Relaxed structures: Sr(111) on Ta2C(0001) (anti-CdI2 structure)

The metal film is strained to fit the substrate, and the learned potential PET-MAD placed it. DFT then relaxed the substrate's upper half and the film's two nearest planes, with the rest of the film rigid.

The substrate's slab alone (26 C and 52 Ta atoms), relaxed in r2SCAN+rVV10:
78
Lattice="3.1028 -10.7485 0 10.8599 -2.6871 0 0 0 32.1155" pbc="T T F"
Ta 12.413 -12.541 5.5
Ta 4.656 -9.853 5.5
Ta 7.758 -9.854 5.5
Ta 10.861 -9.854 5.5
Ta 3.104 -7.166 5.5
Ta 6.207 -7.166 5.5
Ta 9.31 -7.166 5.5
Ta 1.553 -4.479 5.5
Ta 4.656 -4.479 5.5
Ta 7.758 -4.479 5.5
Ta 10.861 -4.479 5.5
Ta 3.104 -1.792 5.5
Ta 6.207 -1.792 5.5
C 6.206 -10.749 6.71
C 9.309 -10.749 6.71
C 12.412 -10.749 6.71
C 4.655 -8.062 6.71
C 7.758 -8.062 6.71
C 10.861 -8.062 6.71
C 3.103 -5.375 6.71
C 6.206 -5.375 6.71
C 9.309 -5.375 6.71
C 1.552 -2.687 6.71
C 4.655 -2.688 6.71
C 7.758 -2.688 6.71
C 0.001 0 6.71
Ta 7.757 -11.644 7.956
Ta 10.86 -11.644 7.956
Ta 3.103 -8.957 7.956
Ta 6.206 -8.957 7.956
Ta 9.309 -8.957 7.956
Ta 12.411 -8.957 7.956
Ta 4.654 -6.27 7.956
Ta 7.757 -6.27 7.956
Ta 10.86 -6.27 7.956
Ta 3.103 -3.583 7.956
Ta 6.206 -3.583 7.956
Ta 9.309 -3.583 7.956
Ta 1.551 -0.896 7.956
Ta 12.413 -12.539 10.43
Ta 4.656 -9.852 10.43
Ta 7.759 -9.852 10.43
Ta 10.861 -9.852 10.43
Ta 3.104 -7.165 10.43
Ta 6.207 -7.165 10.43
Ta 9.31 -7.165 10.43
Ta 1.553 -4.478 10.43
Ta 4.656 -4.478 10.43
Ta 7.759 -4.478 10.43
Ta 10.861 -4.478 10.43
Ta 3.104 -1.791 10.43
Ta 6.207 -1.791 10.43
C 3.104 -10.748 11.673
C 6.207 -10.748 11.673
C 9.31 -10.748 11.673
C 12.413 -10.748 11.673
C 4.656 -8.061 11.673
C 7.758 -8.061 11.673
C 10.861 -8.061 11.673
C 3.104 -5.373 11.673
C 6.207 -5.373 11.673
C 9.31 -5.373 11.673
C 1.553 -2.686 11.673
C 4.656 -2.686 11.673
C 7.758 -2.686 11.673
Ta 7.758 -11.643 12.883
Ta 10.861 -11.643 12.883
Ta 3.104 -8.956 12.883
Ta 6.207 -8.956 12.883
Ta 9.31 -8.956 12.883
Ta 12.413 -8.956 12.883
Ta 4.656 -6.269 12.883
Ta 7.758 -6.269 12.883
Ta 10.861 -6.269 12.883
Ta 3.104 -3.582 12.883
Ta 6.207 -3.582 12.883
Ta 9.31 -3.582 12.883
Ta 1.553 -0.895 12.883

The strained film alone (28 Sr atoms), relaxed in r2SCAN+rVV10:
28
Lattice="3.1028 -10.7485 0 10.8599 -2.6871 0 0 0 32.1155" pbc="T T F"
Sr 12.948 -13.134 15.128
Sr 6.3 -10.063 15.128
Sr 10.511 -9.679 15.128
Sr 3.862 -6.608 15.128
Sr 8.073 -6.224 15.128
Sr 1.424 -3.153 15.128
Sr 5.635 -2.769 15.128
Sr 10.737 -12.114 18.609
Sr 4.088 -9.043 18.609
Sr 8.299 -8.659 18.609
Sr 1.65 -5.588 18.609
Sr 5.861 -5.205 18.609
Sr 10.072 -4.821 18.609
Sr 3.423 -1.75 18.609
Sr 8.514 -11.1 22.119
Sr 12.725 -10.716 22.119
Sr 6.076 -7.645 22.119
Sr 10.287 -7.262 22.119
Sr 3.638 -4.191 22.119
Sr 7.849 -3.807 22.119
Sr 1.2 -0.736 22.119
Sr 12.947 -13.148 25.621
Sr 6.298 -10.077 25.621
Sr 10.509 -9.693 25.621
Sr 3.86 -6.622 25.621
Sr 8.071 -6.238 25.621
Sr 1.422 -3.167 25.621
Sr 5.633 -2.783 25.621
